Relaxed structures from a DFT study of the CsCl-type NiAl(110) / about 10 Å of melt-quenched Ti2ON / CsCl-type NiAl(110) junction

They can include metastable forms and reference structures, such as a clean host or a free molecule. Learned potentials proposed many of the starting structures, and made any amorphous part.

The stack (80 Al, 21 N, 80 Ni, 21 O and 42 Ti atoms, net moment 1.5 μB), relaxed in r2SCAN under constraints:
244
Lattice="9.9204 0 0 3.3068 9.353 0 0 0 42" pbc="T T F"
Ni 1.653 1.169 6.5
Al 4.133 1.169 6.5
Ni 6.614 1.169 6.5
Al 9.094 1.169 6.5
Al 2.48 3.507 6.5
Ni 4.96 3.507 6.5
Al 7.44 3.507 6.5
Ni 9.92 3.507 6.5
Ni 3.307 5.846 6.5
Al 5.787 5.846 6.5
Ni 8.267 5.846 6.5
Al 10.747 5.846 6.5
Al 4.133 8.184 6.5
Ni 6.614 8.184 6.5
Al 9.094 8.184 6.5
Ni 11.574 8.184 6.5
Ni 0 0 8.525
Al 2.48 0 8.525
Ni 4.96 0 8.525
Al 7.44 0 8.525
Al 0.827 2.338 8.525
Ni 3.307 2.338 8.525
Al 5.787 2.338 8.525
Ni 8.267 2.338 8.525
Ni 1.653 4.676 8.525
Al 4.133 4.676 8.525
Ni 6.614 4.676 8.525
Al 9.094 4.676 8.525
Al 2.48 7.015 8.525
Ni 4.96 7.015 8.525
Al 7.44 7.015 8.525
Ni 9.92 7.015 8.525
Al 4.138 1.142 10.547
Ni 6.61 1.175 10.518
Al 9.097 1.168 10.53
Al 2.486 3.497 10.524
Ni 4.979 3.495 10.543
Al 7.449 3.508 10.545
Ni 9.933 3.495 10.531
Ni 3.29 5.841 10.539
Ni 8.253 5.86 10.546
Al 10.733 5.851 10.539
Ni 11.548 8.186 10.526
Ni 1.659 1.147 10.555
Al 5.782 5.845 10.561
Al 4.119 8.184 10.552
Ni 6.59 8.173 10.582
Al 9.069 8.184 10.56
Al 7.406 0.031 12.53
Ni 3.34 2.33 12.501
Al 9.13 4.642 12.522
Ni 1.685 4.687 12.528
Al 4.152 4.678 12.55
Ni 9.859 0.011 12.566
Al 0.862 2.303 12.569
Al 5.8 2.32 12.596
Ni 8.304 2.33 12.558
Ni 6.624 4.639 12.585
Ni 4.919 7.036 12.585
Al 7.4 7.013 12.648
Ni 9.859 6.999 12.594
Al 12.369 7.033 12.553
Ni 8.257 9.326 12.634
Al 5.759 9.352 12.642
Al 4.114 1.205 14.534
Al 2.547 3.433 14.487
Ni 10.071 3.523 14.541
Ni 8.408 5.696 14.489
Ni 3.318 5.865 14.53
Ni 11.51 8.287 14.498
Ni 6.634 1.115 14.594
Al 7.463 3.441 14.589
Ni 4.942 3.525 14.6
Al 5.799 5.835 14.57
Al 10.803 5.869 14.589
Al 9.117 8.15 14.62
Al 4.026 8.264 14.622
Al 9.119 1.24 14.663
Ni 1.673 1.198 14.752
Ni 6.406 8.225 14.754
N 7.696 4.917 16.084
O 8.043 8.186 16.076
Ti 2.283 4.809 16.721
Ti 9.206 3.819 16.838
Ti 4.476 6.687 16.825
Ti 6.067 3.922 16.947
Ti 7.284 6.565 16.911
Ti 11.397 7.759 16.881
Ti 0.7 0.554 17.14
Ti 3.648 2.324 17.17
Ti 7.771 1.484 17.263
N 5.627 1.811 17.28
Ti 8.767 9.187 17.573
N 9.701 2.162 17.903
N 10.616 4.55 17.868
N 2.754 6.324 17.901
O 4.722 8.25 17.996
N 12.172 9.191 17.957
N 5.757 5.653 18.076
O 2.281 1.289 18.17
N 7.47 3.307 18.296
N 9.928 7.58 18.288
O 7.249 8.26 18.483
Ti 1.409 2.967 18.833
Ti 3.939 4.784 18.944
Ti 10.948 5.999 19.054
Ti 3.169 7.834 19.1
Ti 5.943 2.289 19.337
Ti 5.869 7.258 19.33
O 3.95 2.687 19.399
Ti 7.095 4.856 19.458
Ti 10.792 9.262 19.499
O 5.477 0.262 19.728
Ti 3.498 0.699 19.688
Ti 8.741 2.531 19.694
Ti 8.644 7.447 19.886
O 2.214 4.402 20.072
O 4.276 6.51 20.254
O 5.422 8.885 20.599
O 10.157 1.637 20.704
O 5.712 3.926 20.681
N 7.326 1.571 20.767
N 10.019 6.133 20.823
N 7.076 6.54 20.828
N 12.082 8.327 20.757
O 8.398 4.106 20.853
Ti 3.583 3.146 21.479
Ti 5.575 5.602 21.729
Ti 8.851 0.692 21.844
N 3.776 1.067 21.837
Ti 5.796 0.727 21.9
Ti 1.695 1.101 21.932
Ti 11.37 5.013 21.859
Ti 3.388 7.291 21.958
Ti 10.643 7.61 21.991
Ti 7.203 3.109 22.122
O 8.71 8.059 22.067
Ti 6.749 8.33 22.08
O 1.719 3.091 22.238
O 3.611 5.146 22.156
Ti 8.446 5.748 22.187
O 5.258 7.172 22.937
N 3.526 9.079 22.98
O 9.857 4.597 23.11
O 8.755 2.294 23.187
N 6.815 4.796 23.169
N 11.885 6.546 23.24
O 10.65 9.247 23.247
N 5.954 2.069 23.334
O 3.89 3.342 23.68
O 1.936 1.416 23.957
Ti 10.511 2.961 24.004
Ti 4.031 1.383 24.059
Ti 3.308 5.131 24.175
N 6.947 8.654 24.226
Ti 6.614 6.482 24.336
Ti 12.04 8.244 24.322
Ti 8.945 8.365 24.319
Ti 4.961 8.876 24.28
Ti 5.728 3.699 24.408
Ti 7.582 1.514 24.54
Ti 10.407 5.874 24.489
N 8.551 6.468 24.476
N 4.909 5.568 25.185
Ni 2.121 4.415 26.394
Al 6.569 9.066 26.508
Al 1.515 2.049 26.586
Ni 8.949 2.082 26.6
Al 8.226 6.737 26.561
Al 3.136 6.794 26.593
Ni 3.961 9.078 26.563
Ni 3.969 2.104 26.675
Al 9.693 4.35 26.678
Ni 7.247 4.443 26.734
Ni 5.664 6.737 26.665
Ni 10.65 6.874 26.737
Ni 8.994 9.214 26.654
Al 11.405 9.171 26.733
Al 6.372 2.214 26.752
Al 4.647 4.456 26.782
Ni 2.324 0.919 28.608
Al 3.083 3.293 28.635
Ni 8.928 5.635 28.638
Al 11.419 5.584 28.628
Al 4.802 7.969 28.632
Ni 7.27 7.962 28.596
Al 4.776 0.948 28.685
Al 9.764 0.929 28.651
Ni 7.254 0.962 28.701
Ni 5.576 3.311 28.742
Al 8.1 3.275 28.684
Ni 10.577 3.253 28.658
Al 6.452 5.628 28.69
Ni 3.974 5.682 28.692
Ni 12.246 7.942 28.689
Al 9.742 7.979 28.689
Al 1.478 2.091 30.679
Ni 3.958 2.124 30.697
Al 6.433 2.11 30.713
Ni 8.913 2.091 30.683
Ni 2.285 4.439 30.683
Ni 7.245 4.448 30.707
Al 9.732 4.437 30.682
Al 4.761 4.466 30.711
Al 3.119 6.782 30.707
Ni 5.605 6.799 30.71
Al 8.084 6.79 30.676
Ni 10.557 6.767 30.685
Ni 3.952 9.108 30.683
Al 6.438 9.124 30.667
Ni 8.913 9.126 30.713
Al 11.395 9.114 30.699
Ni 2.293 0.934 32.712
Al 4.773 0.934 32.712
Ni 7.253 0.934 32.712
Al 9.733 0.934 32.712
Al 3.12 3.272 32.712
Ni 5.6 3.272 32.712
Al 8.08 3.272 32.712
Ni 10.56 3.272 32.712
Ni 3.946 5.61 32.712
Al 6.426 5.61 32.712
Ni 8.906 5.61 32.712
Al 11.387 5.61 32.712
Al 4.773 7.948 32.712
Ni 7.253 7.948 32.712
Al 9.733 7.948 32.712
Ni 12.213 7.948 32.712
Al 1.466 2.103 34.737
Ni 3.946 2.103 34.737
Al 6.426 2.103 34.737
Ni 8.906 2.103 34.737
Ni 2.293 4.441 34.737
Al 4.773 4.441 34.737
Ni 7.253 4.441 34.737
Al 9.733 4.441 34.737
Al 3.12 6.779 34.737
Ni 5.6 6.779 34.737
Al 8.08 6.779 34.737
Ni 10.56 6.779 34.737
Ni 3.946 9.118 34.737
Al 6.426 9.118 34.737
Ni 8.906 9.118 34.737
Al 11.387 9.118 34.737

The stack (80 Al, 21 N, 80 Ni, 21 O and 42 Ti atoms, net moment 0.5 μB), relaxed in r2SCAN under constraints:
244
Lattice="9.9204 0 0 3.3068 9.353 0 0 0 42" pbc="T T F"
Ni 1.653 1.169 6.5
Al 4.133 1.169 6.5
Ni 6.614 1.169 6.5
Al 9.094 1.169 6.5
Al 2.48 3.507 6.5
Ni 4.96 3.507 6.5
Al 7.44 3.507 6.5
Ni 9.92 3.507 6.5
Ni 3.307 5.846 6.5
Al 5.787 5.846 6.5
Ni 8.267 5.846 6.5
Al 10.747 5.846 6.5
Al 4.133 8.184 6.5
Ni 6.614 8.184 6.5
Al 9.094 8.184 6.5
Ni 11.574 8.184 6.5
Ni 0 0 8.525
Al 2.48 0 8.525
Ni 4.96 0 8.525
Al 7.44 0 8.525
Al 0.827 2.338 8.525
Ni 3.307 2.338 8.525
Al 5.787 2.338 8.525
Ni 8.267 2.338 8.525
Ni 1.653 4.676 8.525
Al 4.133 4.676 8.525
Ni 6.614 4.676 8.525
Al 9.094 4.676 8.525
Al 2.48 7.015 8.525
Ni 4.96 7.015 8.525
Al 7.44 7.015 8.525
Ni 9.92 7.015 8.525
Ni 1.665 1.18 10.542
Al 4.143 1.159 10.518
Ni 6.622 1.166 10.52
Al 2.465 3.524 10.545
Ni 4.954 3.504 10.516
Ni 3.3 5.856 10.522
Ni 6.627 8.16 10.528
Al 9.11 8.172 10.539
Ni 11.597 8.183 10.547
Al 9.098 1.183 10.552
Al 7.438 3.524 10.578
Ni 9.903 3.533 10.567
Al 5.793 5.841 10.574
Ni 8.28 5.847 10.568
Al 10.748 5.85 10.566
Al 4.148 8.175 10.557
Al 7.454 0.009 12.536
Ni 3.353 2.333 12.521
Al 5.814 2.344 12.526
Al 10.732 2.36 12.536
Al 4.136 4.676 12.501
Al 5.807 9.319 12.523
Ni 8.282 9.344 12.521
Ni 0.031 0 12.571
Ni 8.263 2.371 12.633
Ni 11.559 4.712 12.634
Al 7.425 7.031 12.583
Ni 9.913 7.007 12.609
Al 12.396 7.031 12.595
Ni 6.613 4.707 12.682
Al 9.095 4.68 12.657
Ni 4.952 6.989 12.651
Ni 1.706 1.141 14.436
Al 4.167 1.15 14.548
Ni 6.626 1.189 14.51
Al 2.488 3.41 14.492
Ni 4.998 3.491 14.468
Ni 3.347 5.796 14.473
Al 9.126 1.166 14.593
Ni 8.245 5.928 14.588
Al 9.067 8.173 14.586
Ni 11.482 8.224 14.56
Ni 6.596 8.264 14.625
Ni 9.994 3.437 14.66
Al 4.09 8.153 14.696
Al 7.49 3.513 14.777
Al 5.805 5.907 14.828
Al 10.746 5.87 14.778
N 3.478 4.271 15.879
O 7.494 3.554 16.745
O 10.817 5.764 16.661
Ti 1.979 0.57 16.765
Ti 6.002 0.558 16.807
Ti 9.009 4.893 16.821
Ti 5.492 3.764 16.874
N 5.592 5.855 16.927
Ti 7.084 7.255 16.897
Ti 12.264 8.812 16.85
Ti 3.623 5.874 17.036
Ti 1.719 3.72 17.109
Ti 8.822 2.089 17.289
N 0.333 0.695 17.71
N 5.085 1.99 17.745
O 8.423 8.534 17.731
Ti 9.818 7.094 17.82
N 2.561 2.094 17.984
O 5.885 8.46 17.995
N 7.544 0.64 18.077
O 2.91 7.48 18.1
N 9.846 3.526 18.3
N 7.999 6.002 18.414
N 2.537 4.8 18.455
Ti 3.861 0.579 18.905
Ti 3.925 3.406 18.996
Ti 5.948 5.865 19.017
N 6.006 3.99 19.067
Ti 6.412 1.933 19.237
Ti 1.033 1.899 19.254
Ti 8.039 4.039 19.275
Ti 4.204 8.638 19.285
Ti 10.779 4.792 19.669
Ti 3.037 6.218 19.724
N 10.599 6.926 19.684
Ti 11.26 8.921 19.793
O 9.537 0.736 20.072
N 2.211 0.503 20.238
O 7.819 8.509 20.274
Ti 8.624 6.75 20.41
N 4.726 1.832 20.451
O 1.743 3.235 20.789
O 9.006 4.765 20.8
N 4.108 4.925 20.804
O 7.297 2.873 20.854
O 6.583 6.337 20.97
N 3.101 7.739 20.954
Ti 5.396 3.514 21.42
Ti 3.028 1.888 21.477
Ti 5.695 0.129 21.555
Ti 6.299 8.574 21.573
Ti 10.975 7.104 21.788
N 10.955 9.233 21.843
Ti 4.666 6.697 21.857
Ti 9.611 0.063 21.972
Ti 10.339 4.073 22.177
O 9.587 2.178 22.353
Ti 2.866 4.528 22.372
N 9.019 7.253 22.406
Ti 7.886 3.226 22.61
Ti 7.429 5.977 22.783
O 2.455 0.723 22.931
N 4.058 2.928 22.903
N 6.279 4.379 23.256
O 11.272 5.765 23.296
N 6.092 7.476 23.291
O 8.999 4.656 23.51
O 3.861 5.815 23.525
O 5.501 0.528 23.557
O 1.467 3.162 23.662
Ti 7.527 0.086 23.814
N 12.92 9.284 24.009
O 7.682 2.02 24.053
Ti 5.694 2.654 24.089
Ti 2.763 7.232 24.325
Ti 4.946 8.844 24.337
Ti 9.756 1.85 24.375
Ti 2.887 2.066 24.417
Ti 9.503 6.559 24.413
Ti 7.706 8.431 24.378
Ti 5.51 5.914 24.601
O 7.594 6.254 24.823
O 10.893 7.853 24.904
Ti 10.912 4.477 24.982
Ni 3.678 0.771 26.478
Al 4.447 3.197 26.608
Al 7.756 5.58 26.614
Al 1.163 0.874 26.727
Ni 3.695 7.795 26.734
Al 6.111 0.912 26.788
Ni 2.018 3.159 26.761
Al 9.374 3.207 26.821
Al 2.822 5.522 26.769
Al 6.094 7.885 26.784
Al 11.069 7.895 26.752
Ni 8.573 0.914 26.888
Ni 6.87 3.276 26.892
Ni 10.135 5.623 26.932
Ni 8.595 7.963 26.904
Ni 5.303 5.48 26.969
Al 2.833 1.999 28.748
Ni 10.279 2.01 28.818
Ni 5.284 2.076 28.823
Al 7.774 2.072 28.824
Ni 3.663 4.337 28.794
Ni 8.579 4.418 28.824
Al 11.087 4.352 28.793
Al 4.436 6.716 28.841
Ni 6.94 6.721 28.791
Ni 11.886 6.7 28.795
Ni 5.273 9.035 28.815
Al 12.744 9.029 28.763
Al 7.744 9.102 28.798
Ni 10.259 9.09 28.806
Al 6.131 4.37 28.888
Al 9.399 6.769 28.875
Al 1.161 0.869 30.838
Ni 3.638 0.888 30.824
Al 6.12 0.889 30.836
Ni 8.598 0.861 30.82
Ni 1.998 3.205 30.814
Al 4.469 3.217 30.848
Al 9.437 3.208 30.829
Al 2.81 5.543 30.827
Ni 10.257 5.537 30.834
Ni 3.623 7.887 30.847
Al 6.118 7.898 30.835
Ni 8.588 7.924 30.844
Al 11.075 7.888 30.835
Ni 6.971 3.221 30.869
Ni 5.291 5.572 30.857
Al 7.776 5.572 30.852
Al 2.817 2.05 32.859
Ni 5.297 2.05 32.859
Al 7.777 2.05 32.859
Ni 10.257 2.05 32.859
Ni 3.644 4.388 32.859
Al 6.124 4.388 32.859
Ni 8.604 4.388 32.859
Al 11.084 4.388 32.859
Al 4.47 6.726 32.859
Ni 6.95 6.726 32.859
Al 9.431 6.726 32.859
Ni 11.911 6.726 32.859
Ni 5.297 9.065 32.859
Al 7.777 9.065 32.859
Ni 10.257 9.065 32.859
Al 12.737 9.065 32.859
Al 1.164 0.881 34.884
Ni 3.644 0.881 34.884
Al 6.124 0.881 34.884
Ni 8.604 0.881 34.884
Ni 1.99 3.219 34.884
Al 4.47 3.219 34.884
Ni 6.95 3.219 34.884
Al 9.431 3.219 34.884
Al 2.817 5.557 34.884
Ni 5.297 5.557 34.884
Al 7.777 5.557 34.884
Ni 10.257 5.557 34.884
Ni 3.644 7.895 34.884
Al 6.124 7.895 34.884
Ni 8.604 7.895 34.884
Al 11.084 7.895 34.884

One of the parted halves (40 Al, 21 N, 40 Ni, 21 O and 42 Ti atoms), relaxed in r2SCAN with the first 32 atoms held:
164
Lattice="9.9204 0 0 3.3068 9.353 0 0 0 42" pbc="T T F"
Ni 1.653 1.169 6.5
Al 4.133 1.169 6.5
Ni 6.614 1.169 6.5
Al 9.094 1.169 6.5
Al 2.48 3.507 6.5
Ni 4.96 3.507 6.5
Al 7.44 3.507 6.5
Ni 9.92 3.507 6.5
Ni 3.307 5.846 6.5
Al 5.787 5.846 6.5
Ni 8.267 5.846 6.5
Al 10.747 5.846 6.5
Al 4.133 8.184 6.5
Ni 6.614 8.184 6.5
Al 9.094 8.184 6.5
Ni 11.574 8.184 6.5
Ni 0 0 8.525
Al 2.48 0 8.525
Ni 4.96 0 8.525
Al 7.44 0 8.525
Al 0.827 2.338 8.525
Ni 3.307 2.338 8.525
Al 5.787 2.338 8.525
Ni 8.267 2.338 8.525
Ni 1.653 4.676 8.525
Al 4.133 4.676 8.525
Ni 6.614 4.676 8.525
Al 9.094 4.676 8.525
Al 2.48 7.015 8.525
Ni 4.96 7.015 8.525
Al 7.44 7.015 8.525
Ni 9.92 7.015 8.525
Al 4.138 1.143 10.547
Ni 6.61 1.177 10.519
Al 9.096 1.169 10.532
Al 2.485 3.499 10.524
Ni 4.978 3.496 10.545
Al 7.448 3.509 10.547
Ni 9.932 3.496 10.531
Ni 3.29 5.842 10.539
Ni 8.253 5.861 10.548
Al 10.733 5.852 10.54
Ni 11.548 8.187 10.526
Ni 1.658 1.148 10.555
Al 5.782 5.846 10.563
Al 4.118 8.185 10.553
Ni 6.59 8.173 10.584
Al 9.069 8.184 10.56
Al 7.404 0.033 12.532
Ni 3.338 2.333 12.499
Al 9.128 4.644 12.524
Ni 1.684 4.688 12.529
Al 2.451 0 12.644
Ni 9.859 0.011 12.569
Al 0.86 2.303 12.57
Al 5.799 2.323 12.599
Ni 8.301 2.332 12.562
Ni 6.622 4.641 12.592
Al 4.152 4.679 12.553
Ni 4.919 7.037 12.588
Ni 9.858 7 12.596
Al 12.369 7.033 12.553
Ni 8.257 9.328 12.634
Al 7.399 7.015 12.651
Al 4.111 1.207 14.529
Al 2.542 3.434 14.489
Ni 10.063 3.524 14.539
Ni 8.409 5.701 14.493
Ni 3.32 5.871 14.532
Ni 11.505 8.284 14.495
Ni 6.631 1.116 14.599
Al 7.46 3.444 14.6
Ni 4.939 3.531 14.608
Al 5.799 5.839 14.579
Al 10.805 5.87 14.593
Al 9.114 8.152 14.623
Al 4.023 8.266 14.631
Al 9.116 1.238 14.665
Ni 1.67 1.198 14.754
Ni 6.404 8.228 14.758
N 7.691 4.938 16.092
O 8.044 8.203 16.083
Ti 2.318 4.822 16.722
Ti 9.21 3.847 16.832
Ti 4.486 6.702 16.846
Ti 7.282 6.586 16.922
Ti 11.421 7.778 16.888
Ti 6.055 3.94 16.963
Ti 0.707 0.567 17.148
Ti 3.646 2.311 17.129
Ti 7.777 1.506 17.26
N 5.612 1.827 17.287
Ti 8.771 9.203 17.579
N 10.648 4.551 17.843
N 9.706 2.188 17.894
N 2.768 6.343 17.917
O 4.732 8.263 18.012
N 12.195 9.205 17.954
N 5.756 5.667 18.092
O 2.297 1.309 18.176
N 7.465 3.33 18.295
N 9.947 7.611 18.284
O 7.252 8.261 18.497
Ti 1.415 2.992 18.848
Ti 3.934 4.797 18.972
Ti 10.958 6.001 19.044
Ti 3.193 7.846 19.133
Ti 5.92 2.313 19.351
Ti 5.858 7.255 19.363
O 3.911 2.669 19.535
Ti 7.111 4.892 19.452
Ti 10.83 9.302 19.496
O 5.489 0.275 19.725
Ti 3.496 0.671 19.7
Ti 8.749 2.583 19.674
Ti 8.669 7.472 19.882
O 2.183 4.49 20.043
O 4.257 6.471 20.344
O 5.722 3.988 20.646
O 5.365 8.852 20.623
N 7.352 1.627 20.747
O 10.257 1.793 20.662
N 10.084 6.145 20.823
N 7.113 6.557 20.838
N 12.14 8.456 20.775
O 8.405 4.145 20.863
Ti 4.005 3.013 21.604
Ti 5.806 0.762 21.787
N 3.747 0.968 21.838
Ti 5.624 5.641 21.788
Ti 8.92 0.845 21.853
Ti 11.527 5.044 21.874
Ti 1.695 1.121 21.961
Ti 3.459 7.468 21.993
Ti 10.703 7.638 21.958
Ti 7.166 3.183 22.116
O 8.739 8.068 22.082
Ti 6.75 8.317 22.087
Ti 8.533 5.762 22.157
O 2.012 3.08 22.301
O 3.819 4.874 22.415
N 5.587 2.348 23.039
O 5.261 7.203 22.969
O 10.008 4.563 23.065
N 3.523 9.199 23.056
O 10.627 9.342 23.099
N 6.89 4.846 23.217
N 12.037 6.591 23.23
O 8.613 2.309 23.35
Ti 10.531 2.758 23.687
Ti 4.017 1.431 23.954
Ti 8.928 8.308 24.123
O 1.94 1.39 24.182
Ti 11.958 8.354 24.247
Ti 5.005 8.818 24.234
N 7.016 8.649 24.254
Ti 7.063 1.517 24.404
Ti 3.46 5.208 24.397
Ti 10.462 5.916 24.378
Ti 6.678 6.477 24.36
Ti 5.639 3.808 24.454
N 8.658 6.463 24.605
O 3.761 3.34 24.693
N 5.135 5.681 25.192

One of the parted halves (40 Al, 21 N, 40 Ni, 21 O and 42 Ti atoms, net moment 2.7 μB), relaxed in r2SCAN with the first 32 atoms held:
164
Lattice="9.9204 0 0 3.3068 9.353 0 0 0 42" pbc="T T F"
Ni 1.653 1.169 6.5
Al 4.133 1.169 6.5
Ni 6.614 1.169 6.5
Al 9.094 1.169 6.5
Al 2.48 3.507 6.5
Ni 4.96 3.507 6.5
Al 7.44 3.507 6.5
Ni 9.92 3.507 6.5
Ni 3.307 5.846 6.5
Al 5.787 5.846 6.5
Ni 8.267 5.846 6.5
Al 10.747 5.846 6.5
Al 4.133 8.184 6.5
Ni 6.614 8.184 6.5
Al 9.094 8.184 6.5
Ni 11.574 8.184 6.5
Ni 0 0 8.525
Al 2.48 0 8.525
Ni 4.96 0 8.525
Al 7.44 0 8.525
Al 0.827 2.338 8.525
Ni 3.307 2.338 8.525
Al 5.787 2.338 8.525
Ni 8.267 2.338 8.525
Ni 1.653 4.676 8.525
Al 4.133 4.676 8.525
Ni 6.614 4.676 8.525
Al 9.094 4.676 8.525
Al 2.48 7.015 8.525
Ni 4.96 7.015 8.525
Al 7.44 7.015 8.525
Ni 9.92 7.015 8.525
Al 4.138 1.143 10.547
Ni 6.611 1.177 10.52
Al 9.096 1.169 10.532
Al 2.485 3.498 10.523
Ni 4.978 3.496 10.545
Al 7.448 3.51 10.547
Ni 9.932 3.496 10.53
Ni 3.29 5.841 10.54
Ni 8.253 5.862 10.547
Al 10.733 5.853 10.539
Ni 11.549 8.188 10.527
Ni 1.659 1.147 10.554
Al 5.782 5.846 10.564
Al 4.119 8.184 10.553
Ni 6.59 8.173 10.584
Al 9.07 8.185 10.56
Al 7.405 0.035 12.534
Ni 3.338 2.332 12.499
Al 9.128 4.646 12.523
Ni 1.684 4.689 12.528
Al 2.451 -0.001 12.643
Ni 9.86 0.011 12.569
Al 0.861 2.304 12.568
Al 5.799 2.323 12.6
Ni 8.302 2.334 12.56
Ni 6.622 4.641 12.592
Al 4.152 4.679 12.554
Ni 4.92 7.037 12.589
Ni 9.859 7.002 12.595
Al 12.369 7.034 12.554
Ni 8.258 9.328 12.634
Al 7.4 7.015 12.651
Al 4.11 1.206 14.527
Al 2.542 3.435 14.487
Ni 10.065 3.525 14.535
Ni 8.41 5.701 14.495
Ni 3.32 5.871 14.532
Ni 11.506 8.285 14.497
Ni 6.632 1.119 14.604
Al 7.461 3.446 14.599
Ni 4.94 3.531 14.613
Al 5.799 5.839 14.579
Al 10.806 5.87 14.592
Al 9.116 8.153 14.623
Al 4.023 8.265 14.634
Ni 1.67 1.199 14.749
Al 9.118 1.239 14.663
Ni 6.406 8.228 14.759
N 7.702 4.934 16.098
O 8.047 8.202 16.084
Ti 2.324 4.821 16.722
Ti 9.221 3.836 16.828
Ti 4.491 6.698 16.849
Ti 7.287 6.582 16.924
Ti 11.429 7.773 16.888
Ti 6.066 3.936 16.967
Ti 0.716 0.56 17.148
Ti 3.656 2.313 17.122
Ti 7.781 1.498 17.263
N 5.615 1.817 17.29
Ti 8.783 9.19 17.579
N 10.651 4.551 17.843
N 9.717 2.18 17.893
N 2.774 6.337 17.921
O 4.74 8.257 18.019
N 12.204 9.198 17.956
N 5.764 5.661 18.095
O 2.308 1.306 18.165
N 7.472 3.324 18.298
N 9.954 7.607 18.29
O 7.259 8.256 18.498
Ti 1.429 2.993 18.844
Ti 3.942 4.787 18.975
Ti 10.964 5.995 19.049
Ti 3.2 7.838 19.135
Ti 5.92 2.309 19.354
Ti 5.868 7.243 19.369
O 3.908 2.665 19.543
Ti 7.123 4.885 19.459
Ti 10.836 9.297 19.496
O 5.495 0.271 19.732
Ti 3.496 0.658 19.7
Ti 8.762 2.579 19.67
Ti 8.676 7.468 19.89
O 2.19 4.496 20.046
O 4.262 6.465 20.351
O 5.727 3.988 20.647
O 5.368 8.84 20.632
N 7.356 1.627 20.748
O 10.256 1.774 20.669
N 10.096 6.142 20.837
N 7.128 6.548 20.844
N 12.139 8.446 20.776
O 8.415 4.138 20.872
Ti 4.033 3.014 21.621
Ti 5.814 0.758 21.788
Ti 8.916 0.826 21.845
N 3.753 0.963 21.836
Ti 5.632 5.642 21.789
Ti 11.54 5.037 21.881
Ti 1.707 1.116 21.963
Ti 3.469 7.485 21.996
Ti 10.711 7.63 21.974
Ti 7.176 3.179 22.125
O 8.747 8.069 22.08
Ti 6.756 8.305 22.087
Ti 8.544 5.755 22.175
O 2.02 3.079 22.295
O 3.848 4.859 22.442
N 5.601 2.347 23.044
O 5.267 7.201 22.977
N 3.541 9.217 23.046
O 10.038 4.561 23.099
O 10.625 9.351 23.11
N 6.893 4.839 23.224
N 12.06 6.594 23.228
O 8.605 2.319 23.315
Ti 10.506 2.726 23.666
Ti 4.015 1.445 23.951
Ti 8.927 8.319 24.115
O 1.945 1.403 24.186
N 7.012 8.655 24.248
Ti 5.018 8.827 24.235
Ti 11.976 8.37 24.293
Ti 7.07 1.493 24.432
Ti 3.469 5.226 24.403
Ti 10.476 5.952 24.391
Ti 6.682 6.476 24.355
Ti 5.653 3.803 24.469
N 8.661 6.466 24.587
O 3.766 3.354 24.703
N 5.141 5.671 25.199

One of the parted halves (40 Al and 40 Ni atoms), relaxed in r2SCAN with the first 32 atoms held:
80
Lattice="9.9204 0 0 3.3068 9.353 0 0 0 42" pbc="T T F"
Ni 2.293 0.934 32.712
Al 4.773 0.934 32.712
Ni 7.253 0.934 32.712
Al 9.733 0.934 32.712
Al 3.12 3.272 32.712
Ni 5.6 3.272 32.712
Al 8.08 3.272 32.712
Ni 10.56 3.272 32.712
Ni 3.946 5.61 32.712
Al 6.426 5.61 32.712
Ni 8.906 5.61 32.712
Al 11.387 5.61 32.712
Al 4.773 7.948 32.712
Ni 7.253 7.948 32.712
Al 9.733 7.948 32.712
Ni 12.213 7.948 32.712
Al 1.466 2.103 34.737
Ni 3.946 2.103 34.737
Al 6.426 2.103 34.737
Ni 8.906 2.103 34.737
Ni 2.293 4.441 34.737
Al 4.773 4.441 34.737
Ni 7.253 4.441 34.737
Al 9.733 4.441 34.737
Al 3.12 6.779 34.737
Ni 5.6 6.779 34.737
Al 8.08 6.779 34.737
Ni 10.56 6.779 34.737
Ni 3.946 9.118 34.737
Al 6.426 9.118 34.737
Ni 8.906 9.118 34.737
Al 11.387 9.118 34.737
Al 1.464 2.101 26.568
Al 6.425 2.102 26.569
Al 4.771 4.44 26.569
Al 9.73 4.439 26.567
Al 3.119 6.778 26.567
Al 8.078 6.779 26.568
Al 6.425 9.116 26.567
Al 11.385 9.116 26.569
Ni 3.944 2.102 26.745
Ni 8.905 2.101 26.747
Ni 2.29 4.44 26.744
Ni 7.25 4.442 26.747
Ni 5.598 6.777 26.746
Ni 10.56 6.777 26.745
Ni 3.945 9.116 26.746
Ni 8.905 9.117 26.746
Ni 2.29 0.932 28.689
Al 4.771 0.932 28.658
Ni 7.25 0.931 28.69
Al 9.73 0.931 28.659
Al 3.116 3.27 28.657
Ni 5.595 3.272 28.69
Al 8.076 3.27 28.658
Ni 10.555 3.269 28.688
Ni 3.943 5.609 28.69
Al 6.424 5.609 28.659
Ni 8.904 5.608 28.69
Al 11.384 5.607 28.657
Al 4.771 7.947 28.659
Ni 7.25 7.946 28.69
Al 9.731 7.946 28.657
Ni 12.212 7.944 28.689
Al 1.464 2.102 30.695
Ni 3.945 2.103 30.684
Al 6.425 2.102 30.695
Ni 8.904 2.101 30.685
Ni 2.291 4.44 30.684
Al 4.771 4.441 30.695
Ni 7.251 4.44 30.685
Al 9.732 4.439 30.695
Al 3.118 6.778 30.696
Ni 5.599 6.779 30.686
Al 8.079 6.778 30.695
Ni 10.558 6.778 30.684
Ni 3.945 9.116 30.685
Al 6.425 9.117 30.695
Ni 8.906 9.117 30.684
Al 11.385 9.116 30.695
